Relaxed surfaces of ZnRu2O6 (P321)

Miller indices refer to the conventional cell with roughly a = 8.7 Å, c = 4.4 Å. A slab's termination, or an adsorbate's site, needn't be the most stable one. Unless it was free, the lattice is the bulk crystal's, which may come from another functional.

A (10-10) slab (18 O, 6 Ru and 3 Zn atoms, net moment 1.9 μB), relaxed in RPBE:
27
Lattice="4.3963 0 0 0 8.7122 0 0 0 21.3018" pbc="T T F"
O 1.863 6.922 7.043
O 0.944 1.429 7.198
O 1.143 4.272 7.444
Zn 2.211 0.026 8
Ru 0.222 2.788 8.12
Ru 2.145 5.696 8.3
O 3.377 4.422 8.799
O 3.216 1.59 8.893
O 3.313 7.301 9.045
O 1.113 0.113 9.844
O 1.047 2.89 9.842
O 1.066 5.923 9.803
Ru 2.198 1.539 10.651
Zn 0 4.438 10.651
Ru 0 7.484 10.651
O 3.284 0.113 11.457
O 3.35 2.89 11.459
O 3.33 5.923 11.499
O 1.084 7.301 12.256
O 1.181 1.59 12.409
O 1.019 4.422 12.503
Ru 2.251 5.696 13.002
Ru 4.174 2.788 13.182
Zn 2.185 0.026 13.302
O 3.253 4.272 13.858
O 3.453 1.429 14.103
O 2.534 6.922 14.259

A (10-10) slab with H added as an adsorbate (1 H, 36 O, 12 Ru and 6 Zn atoms, net moment 2.7 μB), relaxed in RPBE with the first 30 atoms held:
55
Lattice="-8.7927 0 0 -4.3963 -8.7122 0 0 0 21.3018" pbc="T T F"
O -6.93 -1.791 5.793
O -2.534 -1.791 5.793
O -12.245 -7.283 5.948
O -7.849 -7.283 5.948
O -7.649 -4.44 6.194
O -3.253 -4.44 6.194
Zn -10.978 -8.686 6.75
Zn -6.581 -8.686 6.75
Ru -8.57 -5.924 6.87
Ru -4.174 -5.924 6.87
Ru -6.648 -3.016 7.05
Ru -2.251 -3.016 7.05
O -9.812 -4.29 7.549
O -5.415 -4.29 7.549
O -9.973 -7.122 7.643
O -5.577 -7.122 7.643
O -5.48 -1.411 7.795
O -1.084 -1.411 7.795
O -12.076 -8.599 8.594
O -7.68 -8.599 8.594
O -7.746 -5.822 8.592
O -3.35 -5.822 8.592
O -7.726 -2.79 8.553
O -3.33 -2.79 8.553
Ru -10.991 -7.173 9.401
Ru -6.594 -7.173 9.401
Zn -8.793 -4.274 9.401
Zn -4.396 -4.274 9.401
Ru -8.793 -1.228 9.401
Ru -4.396 -1.228 9.401
O -9.9 -8.595 10.217
O -5.508 -8.594 10.206
O -9.834 -5.811 10.207
O -5.446 -5.811 10.206
O -9.875 -2.78 10.252
O -5.459 -2.784 10.252
O -7.709 -1.415 11.012
O -3.317 -1.404 11.015
O -12.025 -7.119 11.146
O -7.611 -7.118 11.186
O -7.802 -4.276 11.182
O -3.374 -4.304 11.26
Ru -6.546 -3.012 11.755
Ru -2.136 -3.036 11.766
Ru -4.621 -5.936 11.927
Ru -8.898 -5.819 11.873
Zn -11.013 -8.702 12.029
Zn -6.604 -8.704 12.059
O -5.582 -4.466 12.586
O -9.942 -4.472 12.676
O -5.334 -7.301 12.86
O -9.775 -7.365 12.96
O -6.262 -1.803 13.024
O -1.863 -1.806 13.023
H -10.243 -6.942 13.701

A (10-10) slab with H added as an adsorbate (1 H, 36 O, 12 Ru and 6 Zn atoms, net moment 3.9 μB), relaxed in RPBE with the first 30 atoms held:
55
Lattice="-8.7927 0 0 -4.3963 -8.7122 0 0 0 21.3018" pbc="T T F"
O -6.93 -1.791 5.793
O -2.534 -1.791 5.793
O -12.245 -7.283 5.948
O -7.849 -7.283 5.948
O -7.649 -4.44 6.194
O -3.253 -4.44 6.194
Zn -10.978 -8.686 6.75
Zn -6.581 -8.686 6.75
Ru -8.57 -5.924 6.87
Ru -4.174 -5.924 6.87
Ru -6.648 -3.016 7.05
Ru -2.251 -3.016 7.05
O -9.812 -4.29 7.549
O -5.415 -4.29 7.549
O -9.973 -7.122 7.643
O -5.577 -7.122 7.643
O -5.48 -1.411 7.795
O -1.084 -1.411 7.795
O -12.076 -8.599 8.594
O -7.68 -8.599 8.594
O -7.746 -5.822 8.592
O -3.35 -5.822 8.592
O -7.726 -2.79 8.553
O -3.33 -2.79 8.553
Ru -10.991 -7.173 9.401
Ru -6.594 -7.173 9.401
Zn -8.793 -4.274 9.401
Zn -4.396 -4.274 9.401
Ru -8.793 -1.228 9.401
Ru -4.396 -1.228 9.401
O -9.923 -8.606 10.248
O -5.51 -8.611 10.229
O -5.419 -5.832 10.232
O -9.829 -5.831 10.261
O -9.863 -2.792 10.266
O -5.448 -2.791 10.284
O -7.746 -1.487 11.003
O -3.298 -1.401 10.969
O -7.565 -7.202 11.126
O -11.923 -7.122 11.253
O -7.791 -4.303 11.331
O -3.395 -4.291 11.261
Ru -2.261 -2.893 11.673
Ru -6.536 -2.982 11.787
Ru -8.835 -5.888 11.9
Ru -4.586 -5.833 11.973
Zn -6.785 -0.02 12.017
Zn -6.487 -8.623 12.143
O -5.524 -4.37 12.69
O -10.091 -4.399 12.779
O -5.267 -7.207 12.909
O -6.193 -1.655 12.977
O -1.825 -1.736 12.989
O -9.039 -6.869 13.294
H -9.651 -3.969 13.534

A (10-10) slab with H added as an adsorbate (1 H, 36 O, 12 Ru and 6 Zn atoms, net moment 3.9 μB), relaxed in RPBE with the first 30 atoms held:
55
Lattice="-8.7927 0 0 -4.3963 -8.7122 0 0 0 21.3018" pbc="T T F"
O -6.93 -1.791 5.793
O -2.534 -1.791 5.793
O -12.245 -7.283 5.948
O -7.849 -7.283 5.948
O -7.649 -4.44 6.194
O -3.253 -4.44 6.194
Zn -10.978 -8.686 6.75
Zn -6.581 -8.686 6.75
Ru -8.57 -5.924 6.87
Ru -4.174 -5.924 6.87
Ru -6.648 -3.016 7.05
Ru -2.251 -3.016 7.05
O -9.812 -4.29 7.549
O -5.415 -4.29 7.549
O -9.973 -7.122 7.643
O -5.577 -7.122 7.643
O -5.48 -1.411 7.795
O -1.084 -1.411 7.795
O -12.076 -8.599 8.594
O -7.68 -8.599 8.594
O -7.746 -5.822 8.592
O -3.35 -5.822 8.592
O -7.726 -2.79 8.553
O -3.33 -2.79 8.553
Ru -10.991 -7.173 9.401
Ru -6.594 -7.173 9.401
Zn -8.793 -4.274 9.401
Zn -4.396 -4.274 9.401
Ru -8.793 -1.228 9.401
Ru -4.396 -1.228 9.401
O -5.513 -8.588 10.228
O -9.835 -5.802 10.246
O -9.867 -8.562 10.278
O -5.49 -5.795 10.25
O -9.856 -2.769 10.293
O -5.494 -2.781 10.262
H -8.45 -7.832 10.973
O -7.729 -1.408 11.012
O -3.327 -1.407 10.975
O -12.022 -7.109 11.148
O -7.673 -7.264 11.225
O -3.395 -4.254 11.229
O -7.864 -4.275 11.355
Ru -2.233 -2.892 11.729
Ru -6.579 -2.97 11.757
Ru -4.589 -5.825 11.939
Zn -11.044 -8.637 12.078
Ru -9.169 -5.684 12.071
Zn -6.382 -8.612 12.168
O -5.543 -4.367 12.631
O -10.07 -4.268 12.771
O -5.259 -7.168 12.937
O -9.792 -7.142 12.889
O -6.237 -1.721 12.99
O -1.853 -1.677 13.011

A (10-10) slab (36 O, 12 Ru and 6 Zn atoms, net moment 2.4 μB), relaxed in r2SCAN:
54
Lattice="4.3206 0 0 0 8.5778 0 0 0 28.6246" pbc="T T F"
O 1.792 6.813 7.062
O 0.963 1.392 7.222
O 1.148 4.194 7.385
Zn 2.132 0.003 8.036
Ru 0.207 2.743 8.109
Ru 2.095 5.595 8.287
O 3.329 4.337 8.768
O 3.183 1.528 8.897
O 3.258 7.168 8.992
O 1.088 0.088 9.805
O 1.041 2.873 9.766
O 1.04 5.779 9.753
Ru 2.173 1.523 10.59
Zn 4.228 4.333 10.635
Ru 4.283 7.318 10.596
O 3.238 0.091 11.389
O 3.239 5.84 11.394
O 3.273 2.829 11.465
O 1.114 1.5 12.233
O 1.094 7.111 12.194
O 1.059 4.266 12.293
Ru 2.143 5.688 12.979
Zn 2.132 0.01 13.104
Ru 0.012 2.814 13.16
O 3.225 4.286 13.8
O 3.234 7.08 13.884
O 3.244 1.468 13.985
O 1.077 5.757 14.64
O 1.086 2.791 14.74
O 1.096 8.574 14.824
Zn 2.188 4.299 15.52
Ru 4.309 7.103 15.465
Ru 2.177 1.399 15.645
O 3.262 8.555 16.332
O 3.227 2.822 16.431
O 3.207 5.789 16.391
O 1.081 1.551 17.23
O 1.083 4.38 17.236
O 1.047 7.118 17.16
Zn 0.092 0.044 17.989
Ru 0.037 3.029 18.028
Ru 2.147 5.812 18.035
O 3.233 4.377 18.819
O 3.28 1.49 18.871
O 3.28 7.162 18.859
O 1.063 2.879 19.633
O 1.138 5.817 19.728
O 0.992 0.048 19.857
Ru 2.225 1.306 20.337
Ru 4.114 7.032 20.515
Zn 2.189 4.292 20.588
O 3.173 8.483 21.239
O 3.358 5.681 21.403
O 2.529 2.525 21.562

A (11-21) slab (72 O, 24 Ru and 12 Zn atoms, net moment 1.3 μB), relaxed in r2SCAN with the first 42 atoms held:
108
Lattice="9.6045 0 0 -1.8868 9.4173 0 0 0 26.5505" pbc="T T F"
O 7.829 7.027 11.249
O 5.931 0.694 11.285
O 2.066 3.931 11.263
Ru 1.689 2.061 11.397
Ru 7.312 5.17 11.518
Ru 3.633 8.185 11.518
O 1.13 0.18 11.688
O 3.019 6.388 11.746
O 6.872 3.289 11.756
Ru 7.156 8.732 11.908
Ru 5.213 2.305 12.023
Ru 1.236 5.564 12.023
O 3.409 1.587 12.177
O -0.485 4.753 12.219
O 5.392 7.874 12.199
Zn 8.689 2.789 12.491
Zn 1.029 9.069 12.493
O 8.227 0.844 12.795
O 4.401 3.961 12.755
O 0.488 7.139 12.809
O 0.925 2.328 13.208
O 6.661 5.424 13.298
O 2.83 8.551 13.253
O 5.729 1.646 13.743
O 1.874 4.859 13.723
O 7.615 7.997 13.692
Zn 5.831 7.115 14.014
O 7.875 3.065 14.329
O 4.009 6.302 14.306
O 0.168 9.399 14.293
Ru 3.633 4.433 14.441
Ru 7.463 1.139 14.561
Ru -0.349 7.541 14.561
O 3.074 2.552 14.732
O -0.788 5.66 14.799
O 4.962 8.76 14.79
Ru 1.382 1.687 14.951
Ru 7.156 4.677 15.067
Ru 3.18 7.936 15.067
O 9.222 0.828 15.243
O 5.352 3.959 15.221
O 1.458 7.125 15.263
O 1.536 5.564 6.77
O 6.508 9.052 6.998
O 2.73 0.649 7.271
O 3.751 3.136 7.508
Zn 1.984 2.433 7.859
O 0.157 1.62 8.175
O 5.779 4.712 8.181
O 2.047 7.782 8.195
Ru 1.803 5.986 8.375
Ru 7.422 9.151 8.41
Ru 5.24 2.923 8.467
O 0.924 4.001 8.525
O 4.985 0.96 8.618
O 6.986 7.138 8.632
Ru 3.266 0.024 8.867
O 7.174 2.343 8.851
O -0.467 8.508 8.859
Ru 5.329 6.345 8.995
Ru 8.926 3.155 9.086
O 3.444 5.518 9.073
Zn 6.686 0.505 9.475
Zn -0.869 6.691 9.522
O 2.423 1.567 9.695
O 8.112 4.758 9.742
O 4.432 7.907 9.706
O 8.528 0.024 10.094
O 0.909 6.16 10.087
O 4.697 3.092 10.236
O -0.116 2.443 10.697
O 5.619 5.624 10.692
O 1.953 8.693 10.687
Zn 3.838 4.746 10.991
Zn 4.843 2.094 15.545
Zn 0.971 5.116 15.538
O 4.337 0.158 15.818
O 0.597 3.177 15.84
O 6.356 6.281 15.802
O 2.838 4.75 16.24
O 6.629 1.535 16.308
O -0.996 7.803 16.435
O 1.83 0.917 16.755
O 7.711 3.998 16.763
O 3.796 7.293 16.755
Zn 0.025 0.078 17.018
O 3.951 2.356 17.426
O 0.24 5.471 17.442
Ru 3.548 0.473 17.478
O 6.026 8.699 17.504
Ru 5.5 6.83 17.578
Ru -0.223 3.514 17.737
Ru 3.203 4.126 17.95
O 5.002 4.873 17.872
O 8.805 1.633 17.959
O 1.188 8.133 18.011
Ru 6.944 0.973 18.053
Ru -0.646 6.983 18.127
O 1.536 3.237 18.285
O 7.215 6.212 18.307
O 5.24 0.075 18.374
Zn 6.716 4.236 18.558
Zn 2.89 7.395 18.616
O 2.625 5.493 18.941
O 6.401 2.376 19.016
O 4.76 7.165 19.192
O 8.599 3.968 19.271
O -0.523 7.548 19.694

A (11-21) slab (72 O, 24 Ru and 12 Zn atoms, net moment 1.5 μB), relaxed in r2SCAN with the first 44 atoms held:
108
Lattice="9.6045 0 0 -1.8868 9.4173 0 0 0 26.2014" pbc="T T F"
O 7.875 3.065 10.891
O 4.009 6.302 10.869
O 0.168 9.399 10.855
Ru 3.633 4.433 11.003
Ru 7.463 1.139 11.124
Ru -0.349 7.541 11.124
O 3.074 2.552 11.294
O -0.788 5.66 11.362
O 4.962 8.76 11.352
Ru 1.382 1.687 11.514
Ru 7.156 4.677 11.629
Ru 3.18 7.936 11.629
O 9.222 0.828 11.805
O 5.352 3.959 11.783
O 1.458 7.125 11.825
Zn 4.86 2.024 12.099
Zn 1.028 5.161 12.097
O 4.318 0.094 12.415
O 0.566 3.216 12.401
O 6.345 6.332 12.361
O 2.869 4.7 12.814
O 6.661 1.506 12.859
O -0.999 7.795 12.904
O 1.84 0.951 13.298
O 7.673 4.017 13.349
O 3.818 7.231 13.329
Zn 0.057 0.069 13.62
O 3.998 2.353 13.899
O 0.214 5.437 13.935
O 5.953 8.674 13.912
Ru 5.576 6.804 14.047
Ru 3.481 0.496 14.167
Ru -0.198 3.511 14.167
O 5.018 4.924 14.338
O 8.793 1.714 14.396
O 1.155 8.032 14.405
Ru 3.326 4.058 14.557
Ru 7.01 0.89 14.673
Ru -0.505 7.049 14.673
O 1.561 3.2 14.849
O 7.296 6.331 14.827
O 5.289 0.079 14.869
Zn 6.803 4.395 15.143
Zn 2.971 7.532 15.141
O 3.47 8.052 6.345
O 0.662 2.031 6.637
O 5.645 5.285 7.039
O 2.125 4.015 7.738
Zn 3.913 4.922 7.666
O 7.636 7.058 7.738
O 5.878 0.751 7.793
Ru 1.654 2.117 7.996
Ru 3.715 8.324 8.003
Ru 7.149 5.265 8.053
O 1.213 0.091 8.231
O 6.884 3.253 8.2
O 2.832 6.444 8.167
O 3.417 1.494 8.261
O -0.517 4.697 8.419
Ru 5.296 2.292 8.63
Ru 7.254 8.698 8.588
Ru 1.224 5.533 8.689
O 5.376 7.869 8.689
Zn 8.642 2.87 9.077
Zn 1.059 9.088 9.106
O 8.259 0.863 9.308
O 4.382 3.886 9.283
O 0.415 7.125 9.336
O 0.896 2.41 9.686
O 2.816 8.592 9.746
O 6.638 5.444 9.83
O 5.711 1.645 10.316
O 1.828 4.825 10.291
O 7.567 7.974 10.288
Zn 5.789 7.113 10.601
O 6.296 2.443 15.432
O 2.55 5.576 15.429
O -1.306 8.649 15.405
O 8.576 3.894 15.919
O 4.816 7.126 15.867
O 2.755 0.786 16.064
O 7.682 0.214 16.344
O 3.822 3.302 16.333
O 0.054 6.382 16.373
Zn 1.994 2.505 16.65
O 5.956 4.758 17.016
O 2.199 7.889 17.087
O 0.264 1.708 17.249
Ru 7.485 9.146 17.22
Ru 1.726 5.88 17.317
Ru 5.389 2.937 17.36
O 5.023 0.942 17.53
O 1.196 4.044 17.518
O 7.011 7.205 17.519
Ru 8.887 3.298 17.621
Ru 5.16 6.477 17.571
Ru 3.291 0.02 17.697
O 3.496 5.643 17.847
O 7.162 2.402 17.87
O -0.407 8.615 17.885
Zn 6.725 0.306 18.162
Zn -0.9 6.581 18.199
O 4.648 7.828 18.611
O 8.49 4.581 18.726
O 8.587 0.096 18.799
O 4.728 3.288 18.891
O 0.933 6.331 18.867
O 3.129 0.634 19.233
